Relaxed point defects in Ca2SeO (Pmmm)

Each is one defect in a periodic cell, named by the atoms that it adds and removes. Nearby atoms may have rearranged, and its site needn't be the most stable one. Unless it was free, the lattice is the bulk crystal's, which may come from another functional.

Ca in place of one O atom (Ca65O31Se32, charge +4), relaxed in r2SCAN:
128
Lattice="7.9622 -4.6042 0 -7.9622 -4.6042 0 0 0 -35.76" pbc="T T T"
Se 1.994 -2.33 -35.748
O -3.937 -4.605 -33.558
O -0.088 -4.602 -33.582
O 4.078 -4.603 -33.582
O 7.927 -4.604 -33.556
Ca -3.909 -6.902 -33.477
Ca -0.068 -6.909 -33.501
Ca -3.905 -2.305 -33.501
Ca -0.064 -2.297 -33.479
Ca 1.995 -4.59 -32.795
Ca -5.967 -4.618 -32.581
Ca -1.997 -4.6 -32.388
Ca 5.987 -4.6 -32.388
O 1.994 -6.872 -32.285
O 1.993 -2.335 -32.203
O -1.99 -6.902 -32.079
O -1.982 -2.297 -32.078
Ca 1.992 -6.784 -30.206
Ca 1.989 -2.456 -30.08
Ca -2 -6.891 -29.863
Se -3.974 -4.56 -29.856
Ca -1.979 -2.283 -29.861
Se 0.003 -9.164 -29.836
Se 0.034 -4.644 -29.629
Se 3.948 -4.64 -29.632
Ca -5.948 -4.724 -27.908
O -2.016 -6.87 -27.432
Ca -1.994 -4.565 -27.389
Ca 5.97 -4.565 -27.382
O -1.97 -2.266 -27.432
O 1.988 -2.184 -27.265
Ca 1.987 -4.431 -27.213
Ca -3.903 -6.885 -26.183
Ca -0.083 -2.281 -26.184
O 0.037 -9.129 -26.058
O -4.048 -4.52 -26.105
Ca -0.252 -6.839 -26.045
O -0.004 -4.578 -25.976
O 3.978 -4.578 -25.977
Ca -3.735 -2.235 -26.046
Ca -5.977 -4.675 -25.153
Se 1.99 -6.901 -23.79
Se -2.022 -6.858 -23.724
Se -1.974 -2.27 -23.718
Ca 0.057 -4.546 -23.627
Ca 3.914 -4.545 -23.629
Se 1.987 -2.27 -23.603
Ca -3.635 -4.555 -23.284
Ca 7.592 -4.555 -23.307
Se -0.019 -4.581 -20.782
Se 3.993 -4.582 -20.777
Se 0.007 -9.162 -20.627
Ca 1.981 -6.844 -20.585
Se -3.998 -4.563 -20.612
Ca 1.98 -2.296 -20.569
Ca -1.992 -6.87 -20.535
Ca -1.987 -2.265 -20.532
Se -1.995 -6.879 -17.766
Se 1.988 -6.867 -17.797
Se -1.989 -2.273 -17.762
Se 1.987 -2.281 -17.783
Ca -0.001 -9.174 -17.663
Ca -3.986 -4.571 -17.656
Ca -0.006 -4.576 -17.717
Ca 3.98 -4.575 -17.71
Se 0.001 -9.185 -14.869
Se -3.987 -4.581 -14.864
Se -0.006 -4.58 -14.893
Se 3.982 -4.58 -14.895
Ca -1.997 -6.882 -14.802
Ca 1.991 -6.872 -14.813
Ca -1.997 -2.276 -14.801
Ca 1.991 -2.285 -14.807
Ca 0 -9.193 -11.956
Ca -3.986 -4.589 -11.955
Ca -0.002 -4.588 -11.961
Ca 3.979 -4.588 -11.964
Se -1.992 -6.891 -11.93
Se 1.987 -6.89 -11.936
Se -1.993 -2.286 -11.931
Se 1.987 -2.29 -11.936
O -0.001 -9.194 -9.734
O -3.986 -4.59 -9.733
O -0.003 -4.59 -9.737
O 3.979 -4.59 -9.739
Ca -3.985 -6.893 -9.499
Ca -0.002 -6.892 -9.5
Ca 3.978 -6.891 -9.5
Ca -0.002 -2.289 -9.499
Ca -5.975 -4.591 -8.523
Ca -1.994 -4.59 -8.529
Ca 1.988 -4.59 -8.53
Ca 5.969 -4.591 -8.529
O -1.993 -6.893 -8.336
O 1.988 -6.893 -8.334
O -1.993 -2.289 -8.335
O 1.988 -2.289 -8.333
Se 0 -9.198 -6.05
Ca -1.991 -6.896 -6.074
Ca 1.99 -6.894 -6.072
Se -3.983 -4.594 -6.052
Se -0.001 -4.591 -6.056
Se 3.981 -4.592 -6.055
Ca -1.993 -2.292 -6.073
Ca 1.99 -2.295 -6.071
O -1.988 -6.901 -3.777
O 1.991 -6.901 -3.772
O -1.991 -2.297 -3.777
O 1.991 -2.297 -3.771
Ca -5.97 -4.599 -3.637
Ca -1.993 -4.599 -3.638
Ca 1.992 -4.6 -3.633
Ca 5.977 -4.599 -3.638
Ca -3.979 -6.903 -2.649
Ca 0.001 -6.903 -2.646
Ca 3.981 -6.903 -2.645
Ca -0.001 -2.299 -2.649
O -7.954 -4.602 -2.385
O -3.986 -4.602 -2.385
O -0.004 -4.6 -2.401
O 3.988 -4.6 -2.4
Ca -3.975 -4.606 -0.167
Ca -0.043 -4.601 -0.186
Ca 4.031 -4.602 -0.185
Ca 0.001 -0.002 -0.167
Se -1.989 -6.907 -0.076
Se -1.983 -2.302 -0.076
Se 1.992 -6.882 -0.021

Ca in place of one O atom (Ca65O31Se32, charge +3, atomic moments summing to 0.2 μB), relaxed in r2SCAN:
128
Lattice="7.9622 -4.6042 0 -7.9622 -4.6042 0 0 0 -35.76" pbc="T T T"
O 0 -9.201 -33.551
O -3.914 -4.598 -33.561
O -0.039 -4.596 -33.58
O 4.094 -4.597 -33.571
Ca -3.888 -6.895 -33.463
Ca -0.029 -6.904 -33.488
Ca -3.886 -2.3 -33.476
Ca -0.028 -2.29 -33.477
Ca 2.026 -4.592 -32.732
Ca -5.936 -4.605 -32.55
Ca -1.958 -4.596 -32.394
Ca 6.016 -4.596 -32.385
O 2.014 -6.872 -32.241
O 2.01 -2.326 -32.2
O -1.949 -6.903 -32.087
O -1.948 -2.289 -32.086
Ca 1.987 -6.764 -30.137
Ca 1.973 -2.45 -30.074
Se -3.899 -4.582 -29.981
Ca -1.969 -6.911 -29.856
Ca -1.969 -2.269 -29.854
Se 0.043 -9.174 -29.765
Se 0.028 -4.613 -29.66
Se 3.962 -4.606 -29.677
Ca -5.705 -4.701 -27.983
O -2.024 -6.883 -27.438
Ca -1.983 -4.582 -27.375
O -2.015 -2.282 -27.444
Ca 5.927 -4.58 -27.328
Ca 1.966 -4.444 -27.212
O 1.973 -2.139 -27.232
O -4.06 -4.553 -26.174
Ca -0.127 -2.283 -26.177
Ca -3.906 -6.897 -26.144
Ca -0.217 -6.872 -26.073
Ca -3.829 -2.261 -26.079
O -0.017 -4.588 -25.991
O 3.942 -4.589 -25.974
O 7.778 -4.572 -25.821
Ca -6.056 -4.693 -25.276
Se 1.959 -6.96 -23.749
Se -2.064 -6.831 -23.715
Se -2.042 -2.324 -23.714
Ca -0.001 -4.568 -23.635
Ca 3.868 -4.58 -23.627
Se 1.959 -2.257 -23.619
Ca 7.512 -4.576 -23.388
Ca -3.748 -4.567 -23.274
Se -0.026 -4.592 -20.775
Se 3.971 -4.593 -20.778
Se -0.021 -9.179 -20.658
Ca -2.014 -6.884 -20.554
Ca 1.966 -6.871 -20.59
Se -4.006 -4.584 -20.59
Ca -2.011 -2.277 -20.552
Ca 1.965 -2.299 -20.577
Se -2.001 -6.886 -17.771
Se 1.978 -6.879 -17.798
Se -1.997 -2.281 -17.769
Se 1.976 -2.29 -17.787
Ca 0 -9.183 -17.682
Ca -4.002 -4.581 -17.654
Ca -0.004 -4.585 -17.716
Ca 3.962 -4.584 -17.719
Se -0.002 -9.191 -14.881
Se -3.987 -4.586 -14.866
Se -0.01 -4.587 -14.903
Se 3.978 -4.587 -14.904
Ca -1.996 -6.887 -14.802
Ca 1.984 -6.878 -14.814
Ca -1.995 -2.279 -14.8
Ca 1.984 -2.289 -14.812
Ca -0.001 -9.187 -11.968
Ca -3.986 -4.584 -11.963
Ca -0.004 -4.585 -11.973
Ca 3.979 -4.584 -11.973
Se -1.994 -6.887 -11.932
Se 1.987 -6.885 -11.937
Se -1.993 -2.28 -11.931
Se 1.986 -2.286 -11.938
O 0 -9.188 -9.731
O -3.985 -4.584 -9.728
O -0.002 -4.584 -9.734
O 3.978 -4.584 -9.734
Ca -3.983 -6.886 -9.521
Ca -0.001 -6.885 -9.523
Ca 3.979 -6.885 -9.52
Ca -0.001 -2.281 -9.522
Ca -5.974 -4.583 -8.536
Ca -1.992 -4.583 -8.541
Ca 1.988 -4.583 -8.541
Ca 5.969 -4.583 -8.543
O -1.991 -6.886 -8.332
O 1.989 -6.885 -8.33
O -1.992 -2.281 -8.332
O 1.989 -2.282 -8.331
Ca -1.987 -6.888 -6.078
Ca 1.994 -6.885 -6.076
Ca -1.988 -2.283 -6.078
Ca 1.995 -2.285 -6.077
Se 0.004 -9.19 -6.039
Se -3.976 -4.586 -6.04
Se 0.004 -4.585 -6.039
Se 3.986 -4.585 -6.04
O -1.98 -6.891 -3.768
O 2.002 -6.89 -3.763
O -1.981 -2.286 -3.768
O 2.002 -2.286 -3.763
Ca -5.958 -4.588 -3.638
Ca -1.981 -4.588 -3.638
Ca 2.004 -4.589 -3.634
Ca 5.986 -4.588 -3.637
Ca -3.97 -6.892 -2.643
Ca 0.011 -6.892 -2.644
Ca 3.991 -6.892 -2.641
Ca 0.01 -2.288 -2.646
O 0.02 -9.195 -2.377
O -3.973 -4.591 -2.378
O 0.011 -4.59 -2.391
O 3.999 -4.59 -2.388
Ca -7.937 -4.596 -0.162
Ca -3.954 -4.597 -0.161
Ca -0.007 -4.593 -0.177
Ca 4.045 -4.595 -0.174
Se -1.966 -6.897 -0.074
Se -1.963 -2.293 -0.073
Se 2.017 -6.876 -0.013
Se 2.018 -2.314 0

Ca in place of one O atom (Ca65O31Se32, charge +1, atomic moments summing to 0.4 μB), relaxed in r2SCAN:
128
Lattice="7.9622 -4.6042 0 -7.9622 -4.6042 0 0 0 -35.76" pbc="T T T"
O -0.004 -9.196 -33.526
O -3.968 -4.592 -33.526
O -0.021 -4.588 -33.538
O 4.012 -4.589 -33.537
Ca -3.948 -6.886 -33.369
Ca -0.019 -6.898 -33.391
Ca -3.952 -2.294 -33.39
Ca -0.024 -2.281 -33.371
Ca 1.996 -4.584 -32.479
Ca -5.967 -4.597 -32.366
Ca -1.983 -4.589 -32.33
Ca 5.975 -4.589 -32.327
O 1.995 -6.878 -32.167
O -1.975 -6.891 -32.108
O -1.995 -2.287 -32.108
O 1.994 -2.305 -32.141
Ca 1.99 -6.751 -29.981
Se -3.94 -4.599 -29.906
Se 7.935 -4.6 -29.892
Ca 1.989 -2.443 -29.922
Ca -1.976 -6.888 -29.817
Se -0.001 -4.585 -29.764
Se 3.983 -4.584 -29.77
Ca -2 -2.283 -29.817
Ca -5.948 -4.653 -27.985
O -2.017 -6.884 -27.464
O -1.976 -2.28 -27.463
O 1.987 -2.193 -27.384
Ca -1.978 -4.58 -27.325
Ca 5.947 -4.58 -27.322
Ca 1.985 -4.545 -27.19
Ca -3.935 -6.891 -26.187
Ca -0.056 -2.286 -26.192
Ca -0.162 -6.87 -26.119
Ca -3.834 -2.266 -26.118
O -0.021 -4.58 -26.003
O 3.99 -4.581 -26.002
O -3.902 -4.589 -25.937
O 7.851 -4.591 -25.911
Ca -5.986 -4.513 -25.265
Se -1.999 -6.893 -23.712
Se 1.985 -6.871 -23.679
Ca 0.04 -4.568 -23.669
Ca 3.926 -4.569 -23.668
Se -1.998 -2.298 -23.714
Se 1.981 -2.264 -23.723
Ca -3.652 -4.604 -23.446
Ca 7.605 -4.606 -23.449
Se -0.008 -4.585 -20.763
Se 3.979 -4.583 -20.763
Se -0.008 -9.195 -20.675
Ca -1.995 -6.89 -20.673
Ca 1.99 -6.883 -20.698
Se -3.982 -4.594 -20.675
Ca -2.001 -2.286 -20.674
Ca 1.987 -2.288 -20.705
Ca 0.005 -9.19 -17.769
Se -1.994 -6.89 -17.812
Se 1.986 -6.89 -17.823
Ca -3.995 -4.587 -17.767
Ca 0.008 -4.589 -17.808
Ca 3.966 -4.587 -17.808
Se -1.992 -2.286 -17.811
Se 1.985 -2.289 -17.824
Se -0.002 -9.199 -14.91
Ca -1.994 -6.893 -14.877
Ca 1.99 -6.888 -14.887
Se -3.984 -4.593 -14.911
Se -0.004 -4.59 -14.925
Se 3.981 -4.593 -14.926
Ca -1.997 -2.289 -14.877
Ca 1.992 -2.294 -14.885
Ca -0.002 -9.194 -12.001
Se 1.988 -6.892 -11.952
Ca -3.982 -4.59 -12.001
Ca -0.004 -4.59 -12.005
Ca 3.982 -4.59 -12.005
Se -1.991 -2.291 -11.952
Se 1.988 -2.293 -11.954
Se -1.991 -6.895 -11.948
O -0.002 -9.192 -9.743
O -3.984 -4.588 -9.743
O -0.002 -4.588 -9.745
O 3.979 -4.588 -9.745
Ca -3.983 -6.89 -9.537
Ca -0.002 -6.889 -9.536
Ca 3.979 -6.889 -9.537
Ca -0.002 -2.286 -9.537
Ca -5.974 -4.587 -8.54
Ca -1.993 -4.587 -8.541
Ca 1.989 -4.587 -8.542
Ca 5.969 -4.587 -8.541
O -1.992 -6.889 -8.33
O 1.989 -6.889 -8.329
O -1.992 -2.285 -8.329
O 1.989 -2.285 -8.33
Ca -1.99 -6.888 -6.054
Ca 1.991 -6.888 -6.054
Ca -1.991 -2.284 -6.054
Ca 1.992 -2.285 -6.055
Se 0.001 -9.192 -6.037
Se -3.981 -4.587 -6.036
Se 0.001 -4.586 -6.038
Se 3.982 -4.587 -6.037
O -1.988 -6.889 -3.75
O 1.993 -6.889 -3.75
O 1.993 -2.285 -3.751
O -1.988 -2.285 -3.75
Ca -5.968 -4.586 -3.586
Ca -1.989 -4.587 -3.585
Ca 1.994 -4.587 -3.583
Ca 5.976 -4.587 -3.585
Ca -3.979 -6.889 -2.575
Ca 0.003 -6.889 -2.573
Ca 3.983 -6.889 -2.572
Ca 0.003 -2.285 -2.575
O 0.006 -9.192 -2.357
O -3.981 -4.588 -2.357
O 0.001 -4.587 -2.363
O 3.986 -4.587 -2.362
Ca 0.007 -9.197 -0.091
Se -1.986 -6.893 -0.062
Se 1.991 -6.887 -0.058
Ca -3.98 -4.592 -0.09
Ca -0.008 -4.586 -0.098
Ca 3.997 -4.588 -0.097
Se -1.984 -2.289 -0.062
Se 1.995 -2.296 -0.04

Ca in place of one Se atom (Ca65O32Se31, charge +2), loosely relaxed in r2SCAN:
128
Lattice="7.9622 -4.6042 0 -7.9622 -4.6042 0 0 0 -35.76" pbc="T T T"
Se -1.988 -6.906 -35.75
Se 1.995 -6.907 -35.755
Se -1.992 -2.303 -35.75
O -7.956 -4.605 -33.456
O -3.977 -4.605 -33.456
O 0.006 -4.604 -33.456
O 3.985 -4.605 -33.456
Ca -3.976 -6.907 -33.301
Ca 0.007 -6.907 -33.302
Ca -3.976 -2.303 -33.3
Ca 0.007 -2.303 -33.3
Ca -5.967 -4.604 -32.285
Ca -1.986 -4.604 -32.289
Ca 1.996 -4.604 -32.285
Ca 5.977 -4.605 -32.289
O -1.983 -6.907 -32.068
O 1.998 -6.907 -32.067
O -1.983 -2.302 -32.064
O 1.997 -2.302 -32.063
Ca -1.975 -6.906 -29.808
Ca 2.007 -6.907 -29.805
Ca -1.971 -2.303 -29.805
Ca 2.003 -2.302 -29.801
Se -7.943 -4.604 -29.724
Se -3.964 -4.605 -29.722
Se 0.019 -4.605 -29.725
Se 3.999 -4.604 -29.724
O -1.963 -6.906 -27.467
O 2.015 -6.906 -27.474
O -1.953 -2.302 -27.454
O 2.009 -2.302 -27.451
Ca -5.948 -4.602 -27.317
Ca -1.956 -4.603 -27.333
Ca 2.015 -4.606 -27.318
Ca 6.006 -4.605 -27.333
Ca -3.951 -6.905 -26.346
Ca 0.021 -6.906 -26.334
Ca -3.95 -2.302 -26.342
Ca 0.027 -2.302 -26.302
O -7.94 -4.606 -26.015
O -3.939 -4.609 -26.039
O 0.022 -4.601 -26.015
O 4.024 -4.598 -26.04
Se 2.037 -6.906 -23.978
Se -1.931 -6.904 -23.778
Ca -7.926 -4.605 -23.81
Ca -3.914 -4.638 -23.834
Ca 0.036 -4.601 -23.81
Ca 4.05 -4.568 -23.836
Se -1.945 -2.301 -23.707
Se 2.014 -2.301 -23.739
Ca 2.302 -6.897 -21.3
Ca -2.014 -6.904 -20.905
Se -3.917 -4.596 -20.786
Se 4.049 -4.6 -20.789
Ca -1.97 -2.304 -20.839
Ca 2.061 -2.299 -20.848
Se 0.13 -9.045 -20.598
Se 0.132 -4.774 -20.599
Ca 0.793 -6.919 -18.56
Se -1.935 -6.894 -17.868
Se -2.36 -2.322 -17.863
Se 1.942 -2.294 -17.869
Ca -4.087 -4.716 -17.839
Ca 3.86 -4.518 -17.84
Ca -0.254 -4.119 -17.705
Ca -0.29 -0.492 -17.702
Se -4.011 -4.611 -14.976
Se -0.022 -4.593 -14.963
Se 3.953 -4.594 -14.977
Se 7.939 -4.61 -14.967
Ca -2.009 -6.902 -14.841
Ca 1.996 -6.902 -14.815
Ca -2.095 -2.305 -14.771
Ca 1.99 -2.3 -14.808
Se -1.992 -6.905 -11.97
Se 1.984 -6.905 -11.967
Ca -3.991 -4.613 -11.944
Ca -0.005 -4.601 -11.938
Ca 3.971 -4.592 -11.944
Ca 7.957 -4.604 -11.939
Se -2.002 -2.3 -11.939
Se 1.982 -2.301 -11.948
O 0 -9.207 -9.723
O -3.981 -4.604 -9.725
O -0.001 -4.603 -9.722
O 3.981 -4.602 -9.726
Ca -3.98 -6.905 -9.45
Ca 0.001 -6.905 -9.452
Ca -3.98 -2.301 -9.456
Ca 0.003 -2.301 -9.447
Ca -5.97 -4.602 -8.451
Ca 1.993 -4.603 -8.451
Ca -1.991 -4.602 -8.449
Ca 5.971 -4.603 -8.45
O -1.989 -6.905 -8.3
O 1.992 -6.905 -8.301
O -1.991 -2.301 -8.298
O 1.993 -2.301 -8.297
Ca -1.988 -6.905 -5.974
Ca 1.993 -6.905 -5.975
Se -7.96 -4.604 -6.023
Se -3.979 -4.604 -6.022
Se 0.002 -4.603 -6.023
Se 3.983 -4.603 -6.022
Ca -1.989 -2.301 -5.974
Ca 1.993 -2.301 -5.973
O -1.988 -6.906 -3.696
O 1.992 -6.906 -3.696
O -1.988 -2.302 -3.696
O 1.992 -2.302 -3.695
Ca -5.97 -4.604 -3.496
Ca -1.989 -4.604 -3.497
Ca 1.992 -4.604 -3.496
Ca 5.974 -4.604 -3.497
Ca -3.979 -6.906 -2.481
Ca 0.002 -6.906 -2.481
Ca -3.979 -2.302 -2.482
Ca 0.002 -2.302 -2.481
O -7.961 -4.604 -2.305
O -3.979 -4.604 -2.305
O 0.001 -4.604 -2.304
O 3.984 -4.604 -2.305
Ca -3.98 -4.606 -0.009
Ca 0.001 -4.604 -0.009
Ca 3.982 -4.603 -0.009
Se 1.993 -2.302 0.002
Ca 0.001 -0.001 -0.009

Ca in place of one Se atom (Ca65O32Se31, charge +4), relaxed in r2SCAN:
128
Lattice="7.9622 -4.6042 0 -7.9622 -4.6042 0 0 0 -35.76" pbc="T T T"
Ca 0.019 -4.455 -35.708
Ca 3.96 -4.46 -35.707
Ca -3.547 -4.877 -35.558
Ca -0.452 -0.27 -35.559
O 0.017 -4.61 -33.479
O 3.973 -4.611 -33.48
O -3.943 -4.64 -33.433
O -0.037 -0.034 -33.437
Ca -0.042 -6.921 -33.127
Ca -3.934 -2.319 -33.123
Ca 0.017 -2.337 -33.001
Ca 3.97 -2.337 -32.995
O 1.992 -6.935 -32.104
Ca -5.971 -4.616 -32.147
Ca -1.978 -4.626 -32.069
Ca 1.993 -4.648 -32.129
Ca 5.965 -4.626 -32.067
O -1.981 -6.927 -31.991
O -1.992 -2.322 -31.991
O 1.992 -2.327 -31.977
Se -3.983 -4.623 -29.772
Se 0.009 -4.626 -29.774
Se 3.977 -4.626 -29.776
Se 0.007 -0.019 -29.772
Ca 1.993 -6.934 -29.654
Ca -1.981 -6.926 -29.621
Ca -1.995 -2.323 -29.621
Ca 1.992 -2.319 -29.631
O -1.988 -6.926 -27.399
O 1.992 -6.926 -27.427
O -1.99 -2.322 -27.399
O 1.992 -2.322 -27.402
Ca -5.97 -4.624 -27.141
Ca -1.99 -4.624 -27.123
Ca 1.992 -4.625 -27.144
Ca 5.973 -4.624 -27.123
Ca 0.006 -6.924 -26.152
Ca -3.984 -2.32 -26.152
Ca 0.006 -2.32 -26.147
Ca 3.978 -2.32 -26.147
O -3.984 -4.62 -25.98
O 0.005 -4.622 -25.981
O 3.978 -4.622 -25.981
O 0.005 -0.016 -25.981
Se -1.99 -6.916 -23.774
Se 1.991 -6.916 -23.772
Se -1.988 -2.312 -23.776
Se 1.99 -2.312 -23.771
Ca -3.981 -4.616 -23.692
Ca 0.002 -4.619 -23.693
Ca 3.981 -4.618 -23.693
Ca 0.001 -0.011 -23.693
Ca -1.994 -6.908 -20.824
Ca 1.995 -6.908 -20.82
Se -3.98 -4.606 -20.786
Se 0 -4.607 -20.785
Se 3.981 -4.605 -20.785
Ca -1.993 -2.304 -20.827
Ca 1.994 -2.304 -20.821
Se 0 0 -20.786
Ca 0.003 -9.202 -17.897
Se -1.987 -6.9 -17.895
Se 1.989 -6.901 -17.892
Ca -3.984 -4.597 -17.898
Ca 0.004 -4.597 -17.898
Ca 3.978 -4.597 -17.899
Se -1.99 -2.297 -17.901
Se 1.99 -2.296 -17.893
Se 0.003 -9.196 -14.989
Ca -1.989 -6.888 -14.985
Ca 1.99 -6.886 -14.983
Se -3.983 -4.588 -14.987
Se 0 -4.585 -14.994
Se 3.981 -4.587 -14.994
Ca -1.991 -2.284 -14.987
Ca 1.992 -2.286 -14.981
Ca -0.002 -9.178 -12.114
Ca -3.979 -4.575 -12.113
Ca -0.014 -4.578 -12.12
Ca 3.995 -4.578 -12.121
Se -1.991 -6.881 -11.995
Se 1.99 -6.874 -11.982
Se -1.989 -2.277 -11.997
Se 1.99 -2.284 -11.979
O -0.008 -9.176 -9.789
O -3.972 -4.573 -9.789
O -0.024 -4.574 -9.8
O 4.007 -4.574 -9.801
Ca -3.967 -6.871 -9.662
Ca -0.026 -6.877 -9.662
Ca 4.009 -6.877 -9.662
Ca -0.014 -2.267 -9.662
Ca 1.991 -4.563 -8.768
Ca -5.971 -4.585 -8.686
Ca -1.991 -4.568 -8.648
Ca 5.973 -4.568 -8.648
O 1.991 -6.863 -8.403
O 1.99 -2.282 -8.356
O -2.011 -6.87 -8.342
O -1.969 -2.266 -8.342
Ca 1.991 -6.807 -6.273
Ca -2.049 -6.853 -6.122
Ca 1.99 -2.389 -6.145
Ca -1.933 -2.249 -6.121
Se -0.004 -9.097 -5.996
Se -3.976 -4.493 -5.996
Se 0.009 -4.637 -5.921
Se 3.972 -4.636 -5.924
Ca -5.969 -4.59 -3.94
O 1.991 -2.263 -3.779
O -2.103 -6.823 -3.744
O -1.88 -2.219 -3.744
Ca -1.99 -4.519 -3.621
Ca 5.969 -4.519 -3.622
Ca 1.991 -4.626 -3.48
O 1.99 -6.988 -3.143
Ca -4.058 -6.842 -2.562
Ca -0.217 -6.796 -2.589
Ca -3.765 -2.194 -2.586
Ca 0.076 -2.238 -2.563
O -0.023 -4.541 -2.267
O 4.007 -4.542 -2.263
O 0.126 -9.121 -2.151
O -4.115 -4.517 -2.153
Ca -5.975 -3.736 -1.216
Se -1.75 -6.965 -0.014
Se -2.227 -2.378 -0.014
Se 1.993 -2.108 -0.009

Ca in place of one Se atom (Ca65O32Se31, charge +3, atomic moments summing to 0.2 μB), relaxed in r2SCAN:
128
Lattice="7.9622 -4.6042 0 -7.9622 -4.6042 0 0 0 -35.76" pbc="T T T"
Se -1.984 -6.906 -35.751
Se -1.985 -2.302 -35.752
Se 1.998 -2.3 -35.756
O -7.95 -4.604 -33.459
O -3.97 -4.604 -33.459
O 0.012 -4.603 -33.459
O 3.992 -4.604 -33.459
Ca -3.968 -6.906 -33.319
Ca 0.015 -6.906 -33.321
Ca -3.969 -2.302 -33.32
Ca 0.014 -2.302 -33.318
Ca -5.959 -4.603 -32.307
Ca -1.979 -4.603 -32.309
Ca 2.003 -4.603 -32.307
Ca 5.984 -4.603 -32.31
O -1.975 -6.905 -32.081
O 2.006 -6.905 -32.08
O -1.976 -2.301 -32.077
O 2.005 -2.301 -32.077
Ca -1.97 -6.906 -29.839
Ca 2.013 -6.906 -29.838
Ca -1.967 -2.302 -29.836
Ca 2.01 -2.301 -29.833
Se -7.938 -4.603 -29.727
Se -3.959 -4.604 -29.723
Se 0.025 -4.604 -29.726
Se 4.003 -4.603 -29.724
O -1.958 -6.906 -27.486
O 2.022 -6.906 -27.495
O -1.946 -2.302 -27.472
O 2.015 -2.302 -27.47
Ca -5.941 -4.602 -27.368
Ca -1.95 -4.602 -27.383
Ca 2.021 -4.605 -27.369
Ca 6.012 -4.605 -27.384
Ca -3.945 -6.905 -26.403
Ca 0.029 -6.905 -26.394
Ca -3.945 -2.301 -26.398
Ca 0.034 -2.301 -26.359
O -3.931 -4.609 -26.063
O 4.032 -4.597 -26.064
O -7.936 -4.607 -26.037
O 0.027 -4.6 -26.037
Se 2.044 -6.906 -24.005
Ca -7.917 -4.606 -23.862
Ca -3.906 -4.641 -23.883
Ca 0.045 -4.602 -23.862
Ca 4.057 -4.567 -23.885
Se -1.922 -6.906 -23.765
Se -1.933 -2.303 -23.677
Se 2.017 -2.302 -23.72
Ca 2.307 -6.901 -21.355
Ca -2.028 -6.908 -20.932
Ca -1.985 -2.302 -20.853
Ca 2.066 -2.3 -20.867
Se -3.926 -4.591 -20.752
Se 4.038 -4.61 -20.755
Se 0.166 -9.015 -20.524
Se 0.172 -4.813 -20.522
Ca 0.713 -6.917 -18.61
Se -1.94 -6.907 -17.854
Se -2.441 -2.321 -17.868
Se 1.898 -2.296 -17.867
Ca -4.056 -4.793 -17.826
Ca 3.885 -4.443 -17.828
Ca -0.335 -4.097 -17.7
Ca -0.367 -0.515 -17.7
Se 0.006 -9.174 -15.013
Se -4.021 -4.598 -14.992
Se 0.002 -4.631 -15.006
Se 3.943 -4.606 -14.992
Ca -2.013 -6.905 -14.798
Ca 1.986 -2.3 -14.778
Ca 2.001 -6.9 -14.711
Ca -2.101 -2.305 -14.741
Se -2 -6.905 -11.968
Se -1.995 -2.3 -11.951
Se 1.975 -2.301 -11.953
Se 1.984 -6.904 -11.938
Ca -3.993 -4.616 -11.895
Ca -0.01 -4.603 -11.891
Ca 3.97 -4.589 -11.896
Ca 7.952 -4.602 -11.892
O -3.985 -4.605 -9.702
O -0.008 -4.603 -9.7
O 3.977 -4.601 -9.702
O 7.954 -4.603 -9.701
Ca -0.005 -6.905 -9.401
Ca 3.977 -6.905 -9.407
Ca -0.003 -2.301 -9.397
Ca 3.977 -2.301 -9.399
Ca -5.975 -4.602 -8.406
Ca -1.996 -4.602 -8.403
Ca 1.987 -4.604 -8.406
Ca 5.966 -4.603 -8.404
O -1.994 -6.905 -8.282
O 1.987 -6.905 -8.282
O -1.996 -2.3 -8.282
O 1.987 -2.301 -8.281
Se -0.001 -9.207 -6.023
Se -3.983 -4.603 -6.025
Se -0.001 -4.603 -6.021
Se 3.98 -4.604 -6.024
Ca -1.992 -6.905 -5.948
Ca 1.991 -6.905 -5.949
Ca -1.992 -2.301 -5.948
Ca 1.99 -2.301 -5.947
O -1.988 -6.906 -3.686
O 1.993 -6.906 -3.687
O -1.988 -2.302 -3.687
O 1.994 -2.302 -3.686
Ca -5.968 -4.603 -3.486
Ca -1.987 -4.604 -3.486
Ca 1.994 -4.604 -3.485
Ca 5.976 -4.604 -3.486
Ca -3.977 -6.905 -2.472
Ca 0.003 -6.905 -2.473
Ca -3.978 -2.301 -2.473
Ca 0.003 -2.301 -2.473
O -7.958 -4.603 -2.305
O -3.977 -4.603 -2.305
O 0.004 -4.603 -2.305
O 3.985 -4.603 -2.305
Se 1.997 -6.906 -0.004
Ca -7.957 -4.604 -0.011
Ca -3.976 -4.604 -0.012
Ca 0.006 -4.603 -0.011
Ca 3.986 -4.603 -0.012
